Relaxed crystal structures

Ti5AgSn3 (P63/mcm), relaxed in r2SCAN:
{"group": "P6_3/mcm", "cell": {"a": 8.264, "c": 5.633}, "sites": [["Ti", "4d", "1/3", "2/3", 0], ["Ti", "6g", 0.289, 0, 0.25], ["Ag", "2b", 0, 0, 0], ["Sn", "6g", 0.6256, 0, 0.25]]}
